Relaxed surfaces of WMo7 (Im-3m)

Miller indices refer to the conventional cell with roughly a = 6.3 Å. A slab's termination, or an adsorbate's site, needn't be the most stable one. Unless it was free, the lattice is the bulk crystal's, which may come from another functional.

A (110) slab (21 Mo and 3 W atoms), relaxed in r2SCAN with the first 8 atoms held:
24
Lattice="5.4644 0 0 -1.8215 5.1519 0 0 0 25.8942" pbc="T T F"
Mo 0 0 11.832
Mo 2.732 0 11.832
Mo -0.911 2.576 11.832
W 1.821 2.576 11.832
Mo 0.911 1.288 14.062
Mo 3.643 1.288 14.062
Mo 0 3.864 14.062
Mo 2.732 3.864 14.062
W 0 0 7.487
Mo 2.732 0 7.456
Mo -0.911 2.576 7.456
Mo 1.821 2.576 7.465
Mo 0.91 1.288 9.596
Mo 3.64 1.29 9.586
Mo 0.003 3.862 9.586
Mo 2.732 3.864 9.596
W 0 0 16.301
Mo 2.732 0 16.303
Mo -0.911 2.576 16.303
Mo 1.821 2.576 16.308
Mo 0.911 1.289 18.431
Mo 3.651 1.282 18.42
Mo -0.008 3.87 18.42
Mo 2.731 3.863 18.431

A (211) slab (28 Mo and 4 W atoms), relaxed in r2SCAN with the first 16 atoms held:
32
Lattice="5.4644 0 0 0 8.9233 0 0 0 23.7558" pbc="T T F"
Mo 0 0 9.946
Mo 2.732 0 9.946
W 0 4.462 9.946
Mo 2.732 4.462 9.946
Mo 0.911 2.231 11.234
Mo 3.643 2.231 11.234
Mo 0.911 6.692 11.234
Mo 3.643 6.692 11.234
W 1.821 0 12.522
Mo 4.554 0 12.522
Mo 1.821 4.462 12.522
Mo 4.554 4.462 12.522
Mo 0 2.231 13.81
Mo 2.732 2.231 13.81
Mo 0 6.692 13.81
Mo 2.732 6.692 13.81
Mo 0.816 0 7.575
W 3.536 0 7.593
Mo 0.828 4.462 7.561
Mo 3.555 4.462 7.588
Mo 1.753 2.233 8.655
Mo 4.486 2.233 8.665
Mo 1.753 6.69 8.655
Mo 4.486 6.69 8.665
Mo 0.988 0 15.089
Mo 3.707 0 15.084
Mo 0.971 4.462 15.089
W 3.707 4.462 15.086
Mo 1.926 2.242 16.17
Mo 4.651 2.226 16.174
Mo 1.926 6.681 16.17
Mo 4.651 6.697 16.174

A (321) slab (49 Mo and 7 W atoms), relaxed in r2SCAN with the first 20 atoms held:
56
Lattice="5.4644 0 0 -1.8215 13.6306 0 0 0 26.5445" pbc="T T F"
W 0 2.921 11.586
Mo 2.732 2.921 11.586
Mo -0.911 9.736 11.586
Mo 1.821 9.736 11.586
Mo 0.911 0.487 12.429
Mo 3.643 0.487 12.429
Mo 0 7.302 12.429
Mo 2.732 7.302 12.429
Mo 0.911 4.868 13.272
Mo 3.643 4.868 13.272
W 0 11.683 13.272
Mo 2.732 11.683 13.272
Mo 1.821 2.434 14.115
Mo 4.554 2.434 14.115
Mo 0.911 9.249 14.115
Mo 3.643 9.249 14.115
Mo 0 0 14.959
Mo 2.732 0 14.959
Mo -0.911 6.815 14.959
W 1.821 6.815 14.959
Mo -0.042 1.396 7.585
Mo 2.696 1.406 7.58
Mo -0.967 12.655 8.324
W 1.761 12.665 8.344
Mo -0.072 5.818 8.412
Mo 2.671 5.804 8.405
Mo 0.85 3.402 9.051
Mo 3.594 3.396 9.057
Mo -0.031 10.221 9.148
Mo 2.695 10.229 9.147
Mo 1.817 0.966 9.908
Mo 4.551 0.962 9.917
Mo 0.887 7.81 9.877
W 3.62 7.809 9.884
Mo 1.849 5.36 10.727
Mo 4.579 5.364 10.734
Mo 3.628 12.159 10.742
Mo 0.89 12.163 10.75
Mo 0.018 4.39 15.804
Mo 2.75 4.389 15.799
Mo -0.934 11.192 15.805
Mo 1.789 11.191 15.814
Mo 0.913 1.957 16.63
W 3.644 1.955 16.63
Mo 0.031 8.74 16.677
Mo 2.764 8.743 16.666
Mo 0.944 6.326 17.395
Mo 3.671 6.323 17.38
Mo 0.05 13.151 17.506
Mo 2.782 13.153 17.494
Mo 0.966 10.745 18.148
W 3.715 10.748 18.121
Mo 1.882 3.876 18.212
Mo 4.61 3.883 18.22
Mo 0.019 1.514 18.958
Mo 2.746 1.507 18.979

A (310) slab (42 Mo and 6 W atoms), relaxed in r2SCAN with the first 16 atoms held:
48
Lattice="6.3097 0 0 -3.1549 9.9766 0 0 0 25.7142" pbc="T T F"
Mo 0 1.995 11.361
W 3.155 1.995 11.361
Mo -1.577 6.984 11.361
Mo 1.577 6.984 11.361
Mo 1.577 0 12.358
Mo 4.732 0 12.358
Mo 0 4.988 12.358
Mo 3.155 4.988 12.358
Mo 1.577 2.993 13.356
Mo 4.732 2.993 13.356
Mo 0 7.981 13.356
W 3.155 7.981 13.356
Mo 0 0.998 14.354
Mo 3.155 0.998 14.354
Mo -1.577 5.986 14.354
Mo 1.577 5.986 14.354
Mo 1.578 4.901 7.574
Mo 4.731 4.901 7.574
Mo 0 9.872 7.57
W 3.155 9.934 7.609
Mo 0 3.075 8.374
Mo 3.155 3.073 8.382
Mo -1.573 8.052 8.377
Mo 1.573 8.052 8.377
Mo 1.578 1.011 9.349
Mo 4.731 1.011 9.349
W 0 5.998 9.348
Mo 3.155 5.998 9.341
Mo 1.58 3.99 10.379
Mo 4.73 3.99 10.379
Mo 0 8.974 10.379
Mo 3.155 8.975 10.38
W 0 3.993 15.336
Mo 3.155 3.994 15.336
Mo -1.578 8.978 15.333
Mo 1.578 8.978 15.333
Mo 1.575 1.978 16.366
Mo 4.734 1.978 16.366
Mo 0 6.969 16.376
Mo 3.155 6.974 16.366
Mo 1.577 4.903 17.336
Mo 4.732 4.903 17.336
W 0 9.908 17.311
Mo 3.155 9.888 17.351
Mo 0 3.083 18.131
Mo 3.155 3.056 18.13
Mo -1.576 8.061 18.141
Mo 1.576 8.061 18.141

A (111) slab (42 Mo and 6 W atoms), relaxed in r2SCAN with the first 16 atoms held:
48
Lattice="8.9233 0 0 4.4617 7.7278 0 0 0 24.7581" pbc="T T F"
Mo 2.231 1.288 11.013
Mo 6.692 1.288 11.013
Mo 4.462 5.152 11.013
Mo 8.923 5.152 11.013
W 4.462 2.576 11.924
Mo 8.923 2.576 11.924
Mo 6.692 6.44 11.924
Mo 11.154 6.44 11.924
Mo 0 0 12.834
Mo 4.462 0 12.834
Mo 2.231 3.864 12.834
Mo 6.692 3.864 12.834
Mo 2.231 1.288 13.745
Mo 6.692 1.288 13.745
Mo 4.462 5.152 13.745
W 8.923 5.152 13.745
Mo 0 0 7.639
Mo 4.462 0.003 7.658
Mo 2.233 3.863 7.658
Mo 6.69 3.863 7.658
Mo 2.226 1.285 8.398
Mo 6.697 1.285 8.398
Mo 4.462 5.157 8.398
W 8.923 5.152 8.401
Mo 4.462 2.576 9.107
Mo 8.923 2.574 9.107
Mo 6.691 6.441 9.107
Mo 11.156 6.441 9.107
W 0 0 10.114
Mo 4.462 0.003 10.104
Mo 2.233 3.863 10.104
Mo 6.69 3.863 10.104
Mo 4.462 2.576 14.634
Mo 8.923 2.578 14.65
Mo 6.694 6.439 14.65
Mo 11.153 6.439 14.65
W 0 0 15.669
Mo 4.462 0.002 15.672
Mo 2.232 3.863 15.672
Mo 6.691 3.863 15.672
Mo 2.237 1.291 16.364
Mo 6.687 1.291 16.364
Mo 4.462 5.145 16.364
Mo 8.923 5.152 16.368
W 4.462 2.576 17.083
Mo 8.923 2.553 17.095
Mo 6.672 6.451 17.095
Mo 11.174 6.451 17.095

A (411) slab (49 Mo and 7 W atoms), relaxed in r2SCAN with the first 24 atoms held:
56
Lattice="8.9233 0 0 -4.4617 9.4646 0 0 0 24.4069" pbc="T T F"
Mo 2.231 0 10.344
Mo 6.692 0 10.344
Mo 0 4.732 10.344
Mo 4.462 4.732 10.344
Mo 0 2.103 11.088
W 4.462 2.103 11.088
Mo -2.231 6.836 11.088
Mo 2.231 6.836 11.088
Mo 2.231 4.206 11.832
Mo 6.692 4.206 11.832
Mo 0 8.939 11.832
Mo 4.462 8.939 11.832
Mo 2.231 1.577 12.575
Mo 6.692 1.577 12.575
W 0 6.31 12.575
Mo 4.462 6.31 12.575
Mo 0 3.681 13.319
Mo 4.462 3.681 13.319
Mo -2.231 8.413 13.319
Mo 2.231 8.413 13.319
W 0 1.052 14.062
Mo 4.462 1.052 14.062
Mo -2.231 5.784 14.062
Mo 2.231 5.784 14.062
Mo 2.216 1.042 7.575
Mo 6.708 1.042 7.575
Mo 0 5.745 7.557
Mo 4.462 5.737 7.563
W 0 3.265 8.216
Mo 4.462 3.277 8.21
Mo -2.238 8.019 8.211
Mo 2.238 8.019 8.211
Mo 0 0.582 8.847
Mo 4.462 0.58 8.845
Mo -2.222 5.303 8.834
Mo 2.222 5.303 8.834
Mo 0 7.391 9.547
Mo 2.235 2.661 9.553
Mo 6.688 2.661 9.553
W 4.462 7.389 9.551
Mo 2.229 3.124 14.863
Mo 6.694 3.124 14.863
Mo 0 7.852 14.854
Mo 4.462 7.858 14.854
Mo 2.235 0.479 15.561
Mo 6.688 0.479 15.561
Mo 0 5.213 15.552
W 4.462 5.213 15.552
Mo 0 2.51 16.207
Mo 4.462 2.526 16.206
Mo -2.237 7.238 16.206
Mo 2.237 7.238 16.206
Mo 0 0.044 16.831
W 4.462 0.007 16.813
Mo -2.225 4.77 16.844
Mo 2.225 4.77 16.844
